Relaxed structures: Ti3GaO

In Ti3GaO, a fraction x of the Ga atoms was replaced by In. Every composition used one cell of 10 atoms with 2 of these sites, and the atoms and the lattice relaxed.

Ti3GaO (Cmcm), relaxed in PBEsol (VASP):
{"group": "Cmcm", "cell": {"a": 3.085, "b": 10.413, "c": 8.213}, "sites": [["Ga", "4c", 0, 0.2526, 0.25], ["O", "4a", 0, 0, 0], ["Ti", "4c", 0, 0.041, 0.75], ["Ti", "8f", 0, 0.3707, 0.5392]]}

Ti6InGaO2 (Amm2), relaxed in PBEsol (VASP):
{"group": "Amm2", "cell": {"a": 8.462, "b": 3.059, "c": 10.724}, "sites": [["Ga", "2a", 0, 0, 0.2534], ["In", "2b", 0.5, 0, 0.748], ["O", "4c", 0.2469, 0, 0.0015], ["Ti", "2a", 0, 0, 0.9642], ["Ti", "2b", 0.5, 0, 0.0252], ["Ti", "4c", 0.2091, 0, 0.6266], ["Ti", "4c", 0.2713, 0, 0.3765]]}
